Relaxed structures from a DFT study of the etch step HBr(g) → Br (on 1 Ti) + H (on 1 O) (HBr splitting its H-Br bond, starting over Ti and O) on fluorinated anatase TiO2(001), with 4.7 terminal F per nm²

They can include metastable forms and reference structures, such as a clean host or a free molecule. Learned potentials proposed many of the starting structures, and made any amorphous part.

A slab (F12O66Ti36), relaxed in r2SCAN+rVV10 with the first 57 atoms held:
114
Lattice="11.3252 0 0 0 11.3252 0 0 0 25" pbc="T T F"
F 3.768 4.335 6.008
F 7.544 4.325 6
F 11.319 4.337 6.009
F 3.769 6.906 6.008
F 7.546 6.896 6.016
F 11.319 6.907 6.008
O 3.77 1.609 6.82
O 7.545 1.607 6.821
O 11.318 1.609 6.819
O 3.769 9.633 6.819
O 7.543 9.63 6.817
O 11.321 9.633 6.818
Ti 3.769 3.296 7.407
Ti 7.544 3.295 7.405
Ti 11.319 3.296 7.407
Ti 3.769 7.946 7.407
Ti 7.545 7.944 7.408
Ti 11.32 7.946 7.406
Ti 3.769 11.283 7.59
Ti 7.544 11.28 7.59
Ti 11.319 11.283 7.589
O 1.882 3.5 7.858
O 5.658 3.503 7.857
O 9.432 3.503 7.857
O 1.882 7.74 7.858
O 5.657 7.74 7.858
O 9.433 7.743 7.859
O 1.882 11.284 7.949
O 5.657 11.283 7.949
O 9.432 11.28 7.949
O 3.77 3.715 9.383
O 7.545 3.715 9.383
O 11.32 3.714 9.383
O 3.77 7.529 9.384
O 7.545 7.529 9.384
O 11.32 7.528 9.384
O 3.769 11.283 9.504
O 7.545 11.282 9.504
O 11.319 11.285 9.504
Ti 1.884 3.74 9.813
Ti 5.659 3.74 9.813
Ti 9.433 3.74 9.813
Ti 1.882 7.504 9.814
Ti 5.657 7.505 9.814
Ti 9.433 7.505 9.813
Ti 1.882 11.285 9.899
Ti 5.657 11.286 9.899
Ti 9.432 11.286 9.899
O 1.883 5.622 10.229
O 5.657 5.622 10.229
O 9.433 5.622 10.229
O 1.882 1.847 10.27
O 5.657 1.847 10.27
O 9.431 1.847 10.27
O 1.881 9.396 10.271
O 5.657 9.396 10.271
O 9.433 9.396 10.272
O 1.882 3.742 11.804
O 5.657 3.742 11.803
O 9.432 3.742 11.803
O 1.882 7.501 11.848
O 5.657 7.501 11.848
O 9.432 7.501 11.848
O 1.882 11.286 11.856
O 5.657 11.286 11.857
O 9.432 11.287 11.856
Ti 1.882 1.867 12.197
Ti 5.657 1.867 12.197
Ti 9.432 1.866 12.197
Ti 1.885 5.626 12.265
Ti 5.66 5.626 12.265
Ti 9.435 5.625 12.265
Ti 1.883 9.374 12.285
Ti 5.657 9.374 12.285
Ti 9.432 9.372 12.285
O 3.769 1.864 12.591
O 7.544 1.864 12.592
O 11.319 1.865 12.591
O 3.769 5.598 12.693
O 7.544 5.599 12.693
O 11.319 5.598 12.693
O 3.769 9.401 12.715
O 7.545 9.401 12.715
O 11.319 9.401 12.716
O 1.882 1.873 14.148
O 5.657 1.873 14.149
O 9.432 1.873 14.148
O 1.882 5.398 14.216
O 5.657 5.397 14.216
O 9.432 5.398 14.216
O 1.882 9.615 14.243
O 5.657 9.614 14.243
O 9.432 9.614 14.243
Ti 3.769 1.862 14.505
Ti 7.544 1.862 14.505
Ti 11.319 1.862 14.504
Ti 3.769 5.196 14.67
Ti 7.544 5.196 14.67
Ti 11.319 5.196 14.67
Ti 3.769 9.836 14.692
Ti 7.544 9.836 14.692
Ti 11.319 9.836 14.693
O 3.77 0.205 15.26
O 7.544 0.205 15.26
O 11.319 0.205 15.26
O 3.769 3.516 15.275
O 7.544 3.516 15.275
O 11.32 3.516 15.275
F 3.77 6.261 16.05
F 11.319 6.261 16.05
F 7.545 6.26 16.05
F 3.77 8.83 16.114
F 7.543 8.829 16.114
F 11.32 8.83 16.115

A slab (BrF12HO66Ti36), relaxed in r2SCAN+rVV10 with the first 57 atoms held:
116
Lattice="11.3252 0 0 0 11.3252 0 0 0 25" pbc="T T F"
F 3.768 4.335 6.008
F 7.544 4.325 6
F 11.319 4.337 6.009
F 3.769 6.906 6.008
F 7.546 6.896 6.016
F 11.319 6.907 6.008
O 3.77 1.609 6.82
O 7.545 1.607 6.821
O 11.318 1.609 6.819
O 3.769 9.633 6.819
O 7.543 9.63 6.817
O 11.321 9.633 6.818
Ti 3.769 3.296 7.407
Ti 7.544 3.295 7.405
Ti 11.319 3.296 7.407
Ti 3.769 7.946 7.407
Ti 7.545 7.944 7.408
Ti 11.32 7.946 7.406
Ti 3.769 11.283 7.59
Ti 7.544 11.28 7.59
Ti 11.319 11.283 7.589
O 1.882 3.5 7.858
O 5.658 3.503 7.857
O 9.432 3.503 7.857
O 1.882 7.74 7.858
O 5.657 7.74 7.858
O 9.433 7.743 7.859
O 1.882 11.284 7.949
O 5.657 11.283 7.949
O 9.432 11.28 7.949
O 3.77 3.715 9.383
O 7.545 3.715 9.383
O 11.32 3.714 9.383
O 3.77 7.529 9.384
O 7.545 7.529 9.384
O 11.32 7.528 9.384
O 3.769 11.283 9.504
O 7.545 11.282 9.504
O 11.319 11.285 9.504
Ti 1.884 3.74 9.813
Ti 5.659 3.74 9.813
Ti 9.433 3.74 9.813
Ti 1.882 7.504 9.814
Ti 5.657 7.505 9.814
Ti 9.433 7.505 9.813
Ti 1.882 11.285 9.899
Ti 5.657 11.286 9.899
Ti 9.432 11.286 9.899
O 1.883 5.622 10.229
O 5.657 5.622 10.229
O 9.433 5.622 10.229
O 1.882 1.847 10.27
O 5.657 1.847 10.27
O 9.431 1.847 10.27
O 1.881 9.396 10.271
O 5.657 9.396 10.271
O 9.433 9.396 10.272
O 1.883 3.742 11.804
O 5.655 3.741 11.804
O 9.437 3.741 11.804
O 1.884 7.502 11.845
O 5.665 7.501 11.845
O 9.426 7.502 11.845
O 1.883 11.287 11.858
O 5.653 11.287 11.859
O 9.438 11.287 11.858
Ti 1.883 1.867 12.198
Ti 5.653 1.867 12.203
Ti 9.438 1.865 12.202
Ti 1.886 5.627 12.262
Ti 5.663 5.627 12.261
Ti 9.434 5.625 12.26
Ti 1.884 9.373 12.284
Ti 5.66 9.373 12.282
Ti 9.433 9.371 12.283
O 3.768 1.867 12.605
O 7.545 1.865 12.594
O 11.323 1.868 12.605
O 3.772 5.603 12.685
O 7.545 5.589 12.686
O 11.319 5.603 12.684
O 3.771 9.397 12.709
O 7.546 9.412 12.711
O 11.319 9.397 12.709
O 1.883 1.876 14.147
O 5.655 1.873 14.154
O 9.436 1.874 14.154
O 1.883 5.415 14.212
O 5.661 5.424 14.214
O 9.43 5.423 14.214
O 1.883 9.595 14.243
O 5.659 9.58 14.247
O 9.432 9.579 14.247
Ti 0.003 1.868 14.521
Ti 3.763 1.867 14.521
Ti 7.546 1.863 14.501
Ti 3.773 5.216 14.66
Ti 7.546 5.203 14.667
Ti 11.318 5.217 14.66
Ti 3.774 9.819 14.688
Ti 7.546 9.826 14.694
Ti 11.317 9.819 14.688
O 3.784 0.186 15.237
O 7.546 0.198 15.248
O 11.307 0.187 15.236
O 3.784 3.539 15.259
O 7.545 3.522 15.266
O 11.307 3.539 15.258
F 0 6.282 16.043
F 3.766 6.28 16.044
F 7.546 6.261 16.054
F 7.545 8.837 16.129
F 0.015 8.856 16.145
F 3.752 8.854 16.143
Br 1.88 1.835 17.623
H 1.882 0.415 17.694

A slab (BrF12HO66Ti36), relaxed in r2SCAN+rVV10 with the first 57 atoms held:
116
Lattice="11.3252 0 0 0 11.3252 0 0 0 25" pbc="T T F"
F 3.768 4.335 6.008
F 7.544 4.325 6
F 11.319 4.337 6.009
F 3.769 6.906 6.008
F 7.546 6.896 6.016
F 11.319 6.907 6.008
O 3.77 1.609 6.82
O 7.545 1.607 6.821
O 11.318 1.609 6.819
O 3.769 9.633 6.819
O 7.543 9.63 6.817
O 11.321 9.633 6.818
Ti 3.769 3.296 7.407
Ti 7.544 3.295 7.405
Ti 11.319 3.296 7.407
Ti 3.769 7.946 7.407
Ti 7.545 7.944 7.408
Ti 11.32 7.946 7.406
Ti 3.769 11.283 7.59
Ti 7.544 11.28 7.59
Ti 11.319 11.283 7.589
O 1.882 3.5 7.858
O 5.658 3.503 7.857
O 9.432 3.503 7.857
O 1.882 7.74 7.858
O 5.657 7.74 7.858
O 9.433 7.743 7.859
O 1.882 11.284 7.949
O 5.657 11.283 7.949
O 9.432 11.28 7.949
O 3.77 3.715 9.383
O 7.545 3.715 9.383
O 11.32 3.714 9.383
O 3.77 7.529 9.384
O 7.545 7.529 9.384
O 11.32 7.528 9.384
O 3.769 11.283 9.504
O 7.545 11.282 9.504
O 11.319 11.285 9.504
Ti 1.884 3.74 9.813
Ti 5.659 3.74 9.813
Ti 9.433 3.74 9.813
Ti 1.882 7.504 9.814
Ti 5.657 7.505 9.814
Ti 9.433 7.505 9.813
Ti 1.882 11.285 9.899
Ti 5.657 11.286 9.899
Ti 9.432 11.286 9.899
O 1.883 5.622 10.229
O 5.657 5.622 10.229
O 9.433 5.622 10.229
O 1.882 1.847 10.27
O 5.657 1.847 10.27
O 9.431 1.847 10.27
O 1.881 9.396 10.271
O 5.657 9.396 10.271
O 9.433 9.396 10.272
O 1.876 3.739 11.812
O 5.659 3.742 11.802
O 9.44 3.739 11.812
O 1.877 7.509 11.848
O 5.659 7.499 11.848
O 9.44 7.509 11.848
O 1.943 11.285 11.848
O 9.374 11.286 11.848
O 5.658 11.288 11.859
Ti 1.886 1.873 12.196
Ti 5.658 1.868 12.196
Ti 9.43 1.871 12.196
Ti 1.853 5.631 12.284
Ti 5.661 5.617 12.274
Ti 9.47 5.629 12.284
Ti 1.93 9.38 12.266
Ti 5.659 9.366 12.27
Ti 9.387 9.379 12.266
O 11.32 1.789 12.574
O 3.775 1.889 12.593
O 7.541 1.889 12.593
O 3.766 5.591 12.703
O 7.549 5.591 12.703
O 11.321 5.576 12.666
O 3.786 9.416 12.701
O 7.53 9.416 12.701
O 11.32 9.518 12.654
O 1.886 1.807 14.148
O 9.43 1.808 14.147
O 5.658 1.855 14.155
O 1.875 5.446 14.242
O 5.658 5.375 14.22
O 9.441 5.445 14.242
O 1.909 9.519 14.24
O 9.406 9.517 14.24
O 5.658 9.541 14.257
Ti 11.32 1.74 14.475
Ti 3.769 1.851 14.498
Ti 7.546 1.851 14.498
Ti 11.32 9.565 14.546
Ti 3.761 5.194 14.662
Ti 7.554 5.194 14.662
F 11.321 7.651 14.656
Ti 3.782 9.806 14.704
Ti 7.534 9.806 14.705
Ti 11.321 5.269 14.769
O 11.321 0.013 15.112
O 11.32 3.506 15.082
O 3.78 0.175 15.245
O 7.536 0.175 15.245
O 3.746 3.504 15.264
O 7.57 3.504 15.264
F 3.795 6.271 16.039
F 7.521 6.271 16.039
F 3.756 8.861 16.176
F 7.56 8.861 16.176
F 11.32 5.829 16.448
Br 11.323 8.933 17.284
H 11.318 10.275 17.763

A slab (BrF12HO66Ti36), relaxed in r2SCAN+rVV10 with the first 57 atoms held:
116
Lattice="11.3252 0 0 0 11.3252 0 0 0 25" pbc="T T F"
F 3.768 4.335 6.008
F 7.544 4.325 6
F 11.319 4.337 6.009
F 3.769 6.906 6.008
F 7.546 6.896 6.016
F 11.319 6.907 6.008
O 3.77 1.609 6.82
O 7.545 1.607 6.821
O 11.318 1.609 6.819
O 3.769 9.633 6.819
O 7.543 9.63 6.817
O 11.321 9.633 6.818
Ti 3.769 3.296 7.407
Ti 7.544 3.295 7.405
Ti 11.319 3.296 7.407
Ti 3.769 7.946 7.407
Ti 7.545 7.944 7.408
Ti 11.32 7.946 7.406
Ti 3.769 11.283 7.59
Ti 7.544 11.28 7.59
Ti 11.319 11.283 7.589
O 1.882 3.5 7.858
O 5.658 3.503 7.857
O 9.432 3.503 7.857
O 1.882 7.74 7.858
O 5.657 7.74 7.858
O 9.433 7.743 7.859
O 1.882 11.284 7.949
O 5.657 11.283 7.949
O 9.432 11.28 7.949
O 3.77 3.715 9.383
O 7.545 3.715 9.383
O 11.32 3.714 9.383
O 3.77 7.529 9.384
O 7.545 7.529 9.384
O 11.32 7.528 9.384
O 3.769 11.283 9.504
O 7.545 11.282 9.504
O 11.319 11.285 9.504
Ti 1.884 3.74 9.813
Ti 5.659 3.74 9.813
Ti 9.433 3.74 9.813
Ti 1.882 7.504 9.814
Ti 5.657 7.505 9.814
Ti 9.433 7.505 9.813
Ti 1.882 11.285 9.899
Ti 5.657 11.286 9.899
Ti 9.432 11.286 9.899
O 1.883 5.622 10.229
O 5.657 5.622 10.229
O 9.433 5.622 10.229
O 1.882 1.847 10.27
O 5.657 1.847 10.27
O 9.431 1.847 10.27
O 1.881 9.396 10.271
O 5.657 9.396 10.271
O 9.433 9.396 10.272
O 1.887 3.741 11.806
O 5.658 3.741 11.805
O 9.428 3.742 11.805
O 1.877 7.501 11.845
O 5.658 7.501 11.846
O 9.439 7.501 11.845
O 1.886 11.287 11.857
O 5.658 11.286 11.857
O 9.429 11.287 11.857
Ti 1.888 1.866 12.203
Ti 5.658 1.866 12.198
Ti 9.427 1.866 12.202
Ti 1.883 5.627 12.262
Ti 5.659 5.626 12.263
Ti 9.435 5.626 12.262
Ti 1.881 9.373 12.281
Ti 5.658 9.372 12.282
Ti 9.435 9.372 12.281
O 3.772 1.862 12.605
O 7.543 1.861 12.605
O 11.32 1.864 12.594
O 3.769 5.602 12.686
O 7.546 5.601 12.686
O 11.32 5.587 12.688
O 3.769 9.396 12.708
O 7.547 9.397 12.708
O 11.32 9.409 12.709
O 5.658 1.874 14.147
O 1.886 1.873 14.155
O 9.43 1.874 14.155
O 1.881 5.432 14.219
O 5.658 5.415 14.215
O 9.434 5.431 14.218
O 1.88 9.588 14.242
O 5.658 9.597 14.239
O 9.435 9.588 14.242
Ti 3.778 1.86 14.521
Ti 7.538 1.86 14.521
Ti 11.32 1.863 14.501
Ti 3.767 5.213 14.664
Ti 7.549 5.213 14.664
Ti 11.321 5.206 14.67
Ti 3.767 9.817 14.684
Ti 7.548 9.817 14.684
Ti 11.32 9.829 14.691
O 3.756 0.184 15.24
O 7.559 0.184 15.24
O 11.32 0.2 15.249
O 3.757 3.536 15.256
O 7.558 3.536 15.257
O 11.321 3.524 15.265
F 3.788 6.243 16.074
F 7.528 6.243 16.075
F 11.32 6.256 16.063
F 3.775 8.817 16.114
F 7.541 8.817 16.114
F 11.32 8.832 16.121
Br 5.656 1.875 17.63
H 5.657 3.296 17.686

A slab (BrF12HO66Ti36), relaxed in r2SCAN+rVV10 with the first 57 atoms held:
116
Lattice="11.3252 0 0 0 11.3252 0 0 0 25" pbc="T T F"
F 3.768 4.335 6.008
F 7.544 4.325 6
F 11.319 4.337 6.009
F 3.769 6.906 6.008
F 7.546 6.896 6.016
F 11.319 6.907 6.008
O 3.77 1.609 6.82
O 7.545 1.607 6.821
O 11.318 1.609 6.819
O 3.769 9.633 6.819
O 7.543 9.63 6.817
O 11.321 9.633 6.818
Ti 3.769 3.296 7.407
Ti 7.544 3.295 7.405
Ti 11.319 3.296 7.407
Ti 3.769 7.946 7.407
Ti 7.545 7.944 7.408
Ti 11.32 7.946 7.406
Ti 3.769 11.283 7.59
Ti 7.544 11.28 7.59
Ti 11.319 11.283 7.589
O 1.882 3.5 7.858
O 5.658 3.503 7.857
O 9.432 3.503 7.857
O 1.882 7.74 7.858
O 5.657 7.74 7.858
O 9.433 7.743 7.859
O 1.882 11.284 7.949
O 5.657 11.283 7.949
O 9.432 11.28 7.949
O 3.77 3.715 9.383
O 7.545 3.715 9.383
O 11.32 3.714 9.383
O 3.77 7.529 9.384
O 7.545 7.529 9.384
O 11.32 7.528 9.384
O 3.769 11.283 9.504
O 7.545 11.282 9.504
O 11.319 11.285 9.504
Ti 1.884 3.74 9.813
Ti 5.659 3.74 9.813
Ti 9.433 3.74 9.813
Ti 1.882 7.504 9.814
Ti 5.657 7.505 9.814
Ti 9.433 7.505 9.813
Ti 1.882 11.285 9.899
Ti 5.657 11.286 9.899
Ti 9.432 11.286 9.899
O 1.883 5.622 10.229
O 5.657 5.622 10.229
O 9.433 5.622 10.229
O 1.882 1.847 10.27
O 5.657 1.847 10.27
O 9.431 1.847 10.27
O 1.881 9.396 10.271
O 5.657 9.396 10.271
O 9.433 9.396 10.272
O 9.433 3.736 11.809
O 1.837 3.75 11.799
O 5.704 3.75 11.799
O 1.821 7.487 11.824
O 5.721 7.488 11.824
O 9.433 7.5 11.846
O 1.937 11.286 11.878
O 5.604 11.286 11.878
O 9.432 11.294 11.855
Ti 1.949 1.867 12.224
Ti 5.591 1.868 12.224
Ti 9.433 1.862 12.216
Ti 1.783 5.623 12.215
Ti 5.758 5.623 12.215
Ti 9.433 5.631 12.24
Ti 1.908 9.368 12.284
Ti 5.634 9.368 12.284
Ti 9.433 9.387 12.284
O 0.01 1.839 12.614
O 7.53 1.84 12.614
O 3.77 1.985 12.595
O 3.77 5.576 12.589
O 3.77 9.265 12.638
O 7.575 5.557 12.671
O 11.291 5.558 12.671
O 7.546 9.439 12.697
O 11.319 9.438 12.697
O 9.433 1.873 14.174
O 1.919 1.966 14.193
O 5.621 1.966 14.192
O 9.433 5.521 14.239
O 1.857 5.596 14.191
O 5.683 5.596 14.191
O 9.433 9.594 14.238
O 1.88 9.396 14.252
O 5.661 9.396 14.252
Ti 3.769 5.613 14.401
Ti 0.017 1.864 14.492
Ti 7.523 1.864 14.492
O 3.77 0.004 14.609
Ti 3.771 1.769 14.702
Ti 7.563 5.249 14.692
Ti 11.302 5.248 14.692
Ti 3.77 9.544 14.732
Ti 0.005 9.797 14.671
Ti 7.536 9.797 14.671
F 3.771 7.375 14.96
O 0.062 0.179 15.196
O 7.477 0.18 15.196
O 7.545 3.567 15.223
O 11.321 3.567 15.223
O 3.77 3.921 15.216
F 7.602 8.8 16.105
F 11.265 8.799 16.104
H 3.781 3.808 16.185
F 0.023 6.207 16.151
F 7.516 6.208 16.151
F 3.77 9.428 16.486
Br 3.78 1.683 17.146

A slab (BrF12HO66Ti36), relaxed in r2SCAN+rVV10 with the first 57 atoms held:
116
Lattice="11.3252 0 0 0 11.3252 0 0 0 25" pbc="T T F"
F 3.768 4.335 6.008
F 7.544 4.325 6
F 11.319 4.337 6.009
F 3.769 6.906 6.008
F 7.546 6.896 6.016
F 11.319 6.907 6.008
O 3.77 1.609 6.82
O 7.545 1.607 6.821
O 11.318 1.609 6.819
O 3.769 9.633 6.819
O 7.543 9.63 6.817
O 11.321 9.633 6.818
Ti 3.769 3.296 7.407
Ti 7.544 3.295 7.405
Ti 11.319 3.296 7.407
Ti 3.769 7.946 7.407
Ti 7.545 7.944 7.408
Ti 11.32 7.946 7.406
Ti 3.769 11.283 7.59
Ti 7.544 11.28 7.59
Ti 11.319 11.283 7.589
O 1.882 3.5 7.858
O 5.658 3.503 7.857
O 9.432 3.503 7.857
O 1.882 7.74 7.858
O 5.657 7.74 7.858
O 9.433 7.743 7.859
O 1.882 11.284 7.949
O 5.657 11.283 7.949
O 9.432 11.28 7.949
O 3.77 3.715 9.383
O 7.545 3.715 9.383
O 11.32 3.714 9.383
O 3.77 7.529 9.384
O 7.545 7.529 9.384
O 11.32 7.528 9.384
O 3.769 11.283 9.504
O 7.545 11.282 9.504
O 11.319 11.285 9.504
Ti 1.884 3.74 9.813
Ti 5.659 3.74 9.813
Ti 9.433 3.74 9.813
Ti 1.882 7.504 9.814
Ti 5.657 7.505 9.814
Ti 9.433 7.505 9.813
Ti 1.882 11.285 9.899
Ti 5.657 11.286 9.899
Ti 9.432 11.286 9.899
O 1.883 5.622 10.229
O 5.657 5.622 10.229
O 9.433 5.622 10.229
O 1.882 1.847 10.27
O 5.657 1.847 10.27
O 9.431 1.847 10.27
O 1.881 9.396 10.271
O 5.657 9.396 10.271
O 9.433 9.396 10.272
O 1.945 3.742 11.831
O 5.597 3.742 11.83
O 9.433 3.734 11.8
O 1.818 7.517 11.824
O 5.724 7.516 11.824
O 9.433 7.501 11.847
O 1.83 11.275 11.851
O 5.711 11.275 11.851
O 9.433 11.292 11.862
Ti 1.95 1.865 12.224
Ti 5.591 1.865 12.224
Ti 9.433 1.867 12.216
Ti 1.778 9.378 12.236
Ti 5.763 9.378 12.235
Ti 1.914 5.635 12.267
Ti 5.633 5.634 12.267
Ti 9.436 5.608 12.265
Ti 9.433 9.365 12.26
O 3.771 1.727 12.595
O 0.01 1.893 12.613
O 7.53 1.893 12.614
O 3.77 5.747 12.619
O 3.77 9.432 12.605
O 7.544 5.56 12.677
O 11.321 5.56 12.676
O 7.578 9.443 12.693
O 11.288 9.443 12.693
O 1.918 1.761 14.191
O 5.623 1.762 14.192
O 9.433 1.869 14.174
O 9.433 5.407 14.209
O 1.882 5.621 14.229
O 5.659 5.62 14.229
O 1.856 9.415 14.218
O 5.685 9.414 14.218
O 9.433 9.481 14.271
Ti 3.77 9.409 14.412
Ti 0.017 1.857 14.492
Ti 7.524 1.857 14.492
O 3.77 3.702 14.609
Ti 0.006 5.233 14.647
Ti 7.535 5.233 14.647
Ti 3.771 1.936 14.701
Ti 3.771 5.485 14.721
Ti 7.566 9.778 14.718
Ti 11.3 9.778 14.718
F 3.771 7.638 14.956
O 7.552 0.149 15.204
O 11.314 0.148 15.205
O 0.068 3.537 15.211
O 7.474 3.538 15.212
O 3.771 11.115 15.208
F 7.614 6.296 16.033
F 11.252 6.294 16.034
F 0.033 8.882 16.216
F 7.507 8.883 16.216
H 3.774 11.229 16.177
F 3.771 5.593 16.477
Br 3.772 2.023 17.146
